Relaxed structures: Pm-3m K3OI(110) on P63mc CdSe(11-20)

4 cells of K3OI(110) on 3 of CdSe(11-20), with [1-10] along [1-100]; the film is strained by +0.8% and +0.5% in the plane and −0.3% along its normal. The learned potential PET-MAD placed the film on the substrate, for up to three pairs of terminations. DFT then relaxed up to 6 Å on each side of the interface, with the rest of the substrate held and the rest of the film rigid, and the same atoms of each slab alone.

The interface (66 Cd, 20 I, 60 K, 20 O and 66 Se atoms), relaxed in r2SCAN+rVV10:
232
Lattice="0 7.4971 0 -21.146 0 0 0 0 56" pbc="T T F"
Se -20.407 2.359 7.159
Se -13.358 2.359 7.159
Se -6.309 2.359 7.159
Se -16.883 5.131 7.16
Se -9.834 5.131 7.16
Se -2.785 5.131 7.16
Cd -18.004 2.926 7.856
Cd -10.955 2.926 7.856
Cd -3.907 2.926 7.856
Cd -14.477 4.565 7.854
Cd -7.428 4.565 7.854
Cd -0.38 4.565 7.854
Cd -14.12 1.241 9.401
Cd -7.071 1.241 9.401
Cd -0.022 1.241 9.401
Cd -17.646 6.252 9.4
Cd -10.597 6.252 9.4
Cd -3.549 6.252 9.4
Se -16.798 1.275 9.496
Se -9.749 1.275 9.496
Se -2.7 1.275 9.496
Se -20.323 6.218 9.495
Se -13.274 6.218 9.495
Se -6.225 6.218 9.495
Se -20.309 2.482 11.609
Se -13.26 2.482 11.609
Se -6.212 2.482 11.609
Se -16.785 5.013 11.61
Se -9.737 5.013 11.61
Se -2.688 5.013 11.61
Cd -17.653 2.511 11.675
Cd -10.605 2.511 11.675
Cd -3.556 2.511 11.675
Cd -14.129 4.984 11.676
Cd -7.08 4.984 11.676
Cd -0.031 4.984 11.676
Se -16.752 1.25 13.796
Cd -14.099 1.25 13.796
Se -9.703 1.25 13.796
Cd -7.05 1.25 13.796
Se -2.654 1.25 13.796
Cd -0.002 1.25 13.796
Se -20.276 6.248 13.796
Cd -17.623 6.248 13.796
Se -13.227 6.248 13.796
Cd -10.575 6.248 13.796
Se -6.179 6.248 13.796
Cd -3.526 6.248 13.796
Se -20.276 2.499 15.96
Cd -17.623 2.499 15.96
Se -13.227 2.499 15.96
Cd -10.575 2.499 15.96
Se -6.179 2.499 15.96
Cd -3.526 2.499 15.96
Se -16.752 4.998 15.96
Cd -14.099 4.998 15.96
Se -9.703 4.998 15.96
Cd -7.05 4.998 15.96
Se -2.654 4.998 15.96
Cd -0.002 4.998 15.96
Se -16.752 1.25 18.124
Cd -14.099 1.25 18.124
Se -9.703 1.25 18.124
Cd -7.05 1.25 18.124
Se -2.654 1.25 18.124
Cd -0.002 1.25 18.124
Se -20.276 6.248 18.124
Cd -17.623 6.248 18.124
Se -13.227 6.248 18.124
Cd -10.575 6.248 18.124
Se -6.179 6.248 18.124
Cd -3.526 6.248 18.124
Se -20.276 2.499 20.289
Cd -17.623 2.499 20.289
Se -13.227 2.499 20.289
Cd -10.575 2.499 20.289
Se -6.179 2.499 20.289
Cd -3.526 2.499 20.289
Se -16.752 4.998 20.289
Cd -14.099 4.998 20.289
Se -9.703 4.998 20.289
Cd -7.05 4.998 20.289
Se -2.654 4.998 20.289
Cd -0.002 4.998 20.289
Se -16.752 1.25 22.453
Cd -14.099 1.25 22.453
Se -9.703 1.25 22.453
Cd -7.05 1.25 22.453
Se -2.654 1.25 22.453
Cd -0.002 1.25 22.453
Se -20.276 6.248 22.453
Cd -17.623 6.248 22.453
Se -13.227 6.248 22.453
Cd -10.575 6.248 22.453
Se -6.179 6.248 22.453
Cd -3.526 6.248 22.453
Se -20.298 2.493 24.634
Cd -17.632 2.509 24.594
Cd -10.603 2.516 24.57
Se -6.202 2.507 24.633
Cd -3.542 2.49 24.588
Se -13.249 2.575 24.573
Cd -21.143 5.005 24.588
Se -16.75 5.011 24.623
Cd -7.102 5.017 24.584
Se -2.659 4.996 24.627
Se -9.753 5.033 24.664
Cd -14.071 5.118 24.725
Cd -14.15 1.234 26.638
Se -9.771 1.244 26.774
Cd -7.101 1.231 26.767
Cd -21.126 1.251 26.824
Se -16.825 1.316 26.827
Se -2.678 1.264 26.8
Se -20.232 6.242 26.776
Cd -17.499 6.239 26.822
Se -6.207 6.219 26.805
Cd -3.525 6.241 26.786
Cd -10.87 6.288 26.757
Se -13.46 6.225 27.024
Cd -11.016 2.956 28.3
Cd -7.498 4.527 28.332
Cd -0.332 4.529 28.283
Cd -3.929 2.929 28.387
Cd -17.93 2.98 28.533
Se -13.411 2.411 28.898
Se -2.725 5.102 29.043
Se -9.897 5.152 28.986
Se -6.345 2.334 29.057
Se -20.38 2.366 29.09
Se -16.916 5.235 29.18
Cd -14.508 4.299 30.212
K -14.551 0.024 30.54
K -19.649 7.027 30.594
K -8.914 0.057 30.938
K -4.01 7.411 30.957
K -11.457 5.19 32.039
O -14.342 5.346 31.957
I -17.06 1.585 32.337
K -1.325 5.205 32.287
K -6.474 5.106 32.4
K -17.297 5.203 32.402
I -11.744 1.521 32.547
I -1.312 1.52 32.53
O -19.804 5.544 32.54
O -3.924 5.618 32.63
O -9.026 5.663 32.57
I -6.472 1.562 32.841
K -19.853 3.446 34.039
K -14.357 3.47 34.062
K -9.108 3.55 34.178
K -3.837 3.519 34.176
K -19.834 7.318 34.327
K -14.377 7.308 34.251
K -9.104 7.311 34.465
K -3.854 7.304 34.483
O -14.428 1.707 36.01
K -17.084 1.754 36.046
I -16.99 5.461 36.048
O -19.701 1.757 36.139
K -11.776 1.754 36.124
K -1.21 1.76 36.133
I -11.846 5.449 36.078
O -9.161 1.781 36.199
K -6.494 1.777 36.241
O -3.841 1.774 36.217
I -6.506 5.453 36.212
I -1.202 5.452 36.183
K -19.712 3.624 37.971
K -14.426 3.624 37.971
K -9.139 3.624 37.971
K -3.853 3.624 37.971
K -19.712 7.373 37.971
K -14.426 7.373 37.971
K -9.139 7.373 37.971
K -3.853 7.373 37.971
I -17.069 1.75 39.825
I -11.783 1.75 39.825
I -6.496 1.75 39.825
I -1.21 1.75 39.825
O -19.712 5.498 39.825
K -17.069 5.498 39.825
O -14.426 5.498 39.825
K -11.783 5.498 39.825
O -9.139 5.498 39.825
K -6.496 5.498 39.825
O -3.853 5.498 39.825
K -1.21 5.498 39.825
K -19.712 3.624 41.679
K -14.426 3.624 41.679
K -9.139 3.624 41.679
K -3.853 3.624 41.679
K -19.712 7.373 41.679
K -14.426 7.373 41.679
K -9.139 7.373 41.679
K -3.853 7.373 41.679
O -19.712 1.75 43.533
K -17.069 1.75 43.533
O -14.426 1.75 43.533
K -11.783 1.75 43.533
O -9.139 1.75 43.533
K -6.496 1.75 43.533
O -3.853 1.75 43.533
K -1.21 1.75 43.533
I -17.069 5.498 43.533
I -11.783 5.498 43.533
I -6.496 5.498 43.533
I -1.21 5.498 43.533
K -19.715 7.278 45.241
K -14.429 7.278 45.241
K -9.142 7.278 45.241
K -3.856 7.278 45.241
K -19.716 3.473 45.554
K -14.43 3.473 45.554
K -9.143 3.473 45.554
K -3.857 3.473 45.554
I -17.067 1.503 47.211
I -11.78 1.503 47.211
I -6.494 1.503 47.211
I -1.207 1.503 47.211
K -17.067 5.143 47.224
K -11.781 5.143 47.224
K -6.494 5.143 47.224
K -1.208 5.143 47.224
O -19.717 5.554 47.16
O -14.43 5.554 47.16
O -9.144 5.554 47.16
O -3.857 5.554 47.16
K -19.714 7.32 48.773
K -14.428 7.32 48.773
K -9.142 7.32 48.773
K -3.855 7.32 48.773

The strained slab of Pm-3m K3OI(110) alone (20 I, 60 K and 20 O atoms), relaxed in r2SCAN+rVV10:
100
Lattice="0 7.4971 0 -21.146 0 0 0 0 32" pbc="T T F"
K -19.703 7.369 7.083
K -14.418 7.372 7.084
K -9.128 7.374 7.086
K -3.844 7.371 7.085
I -17.061 1.557 8.599
I -11.774 1.56 8.598
I -6.485 1.559 8.601
I -1.2 1.555 8.599
K -17.06 5.199 8.623
K -11.773 5.2 8.621
K -6.486 5.197 8.622
K -1.201 5.195 8.618
O -19.704 5.598 8.666
O -14.417 5.601 8.667
O -9.13 5.601 8.667
O -3.844 5.599 8.666
K -19.705 3.508 10.275
K -14.417 3.513 10.279
K -9.131 3.512 10.277
K -3.837 3.513 10.281
K -19.706 7.293 10.601
K -14.417 7.296 10.602
K -9.132 7.295 10.603
K -3.848 7.295 10.601
O -19.705 1.786 12.29
K -17.061 1.783 12.299
O -14.419 1.788 12.291
K -11.774 1.784 12.3
O -9.132 1.788 12.291
K -6.488 1.784 12.301
O -3.845 1.787 12.292
K -1.202 1.782 12.303
I -17.061 5.477 12.304
I -11.775 5.478 12.304
I -6.488 5.478 12.305
I -1.204 5.476 12.303
K -19.706 3.659 14.142
K -14.42 3.659 14.142
K -9.133 3.659 14.142
K -3.847 3.659 14.142
K -19.706 7.408 14.142
K -14.42 7.408 14.142
K -9.133 7.408 14.142
K -3.847 7.408 14.142
I -17.063 1.785 15.996
I -11.777 1.785 15.996
I -6.49 1.785 15.996
I -1.204 1.785 15.996
O -19.706 5.533 15.996
K -17.063 5.533 15.996
O -14.42 5.533 15.996
K -11.777 5.533 15.996
O -9.133 5.533 15.996
K -6.49 5.533 15.996
O -3.847 5.533 15.996
K -1.204 5.533 15.996
K -19.706 3.659 17.85
K -14.42 3.659 17.85
K -9.133 3.659 17.85
K -3.847 3.659 17.85
K -19.706 7.408 17.85
K -14.42 7.408 17.85
K -9.133 7.408 17.85
K -3.847 7.408 17.85
O -19.706 1.785 19.704
K -17.063 1.785 19.704
O -14.42 1.785 19.704
K -11.777 1.785 19.704
O -9.133 1.785 19.704
K -6.49 1.785 19.704
O -3.847 1.785 19.704
K -1.204 1.785 19.704
I -17.063 5.533 19.704
I -11.777 5.533 19.704
I -6.49 5.533 19.704
I -1.204 5.533 19.704
K -19.709 7.313 21.412
K -14.423 7.313 21.412
K -9.136 7.313 21.412
K -3.85 7.313 21.412
K -19.71 3.508 21.725
K -14.424 3.508 21.725
K -9.137 3.508 21.725
K -3.851 3.508 21.725
O -19.711 5.589 23.331
O -14.424 5.589 23.331
O -9.138 5.589 23.331
O -3.851 5.589 23.331
I -17.061 1.538 23.382
I -11.774 1.538 23.382
I -6.488 1.538 23.382
I -1.201 1.538 23.382
K -17.061 5.178 23.394
K -11.775 5.178 23.394
K -6.488 5.178 23.394
K -1.202 5.178 23.394
K -19.709 7.355 24.944
K -14.422 7.355 24.944
K -9.136 7.355 24.944
K -3.849 7.355 24.944
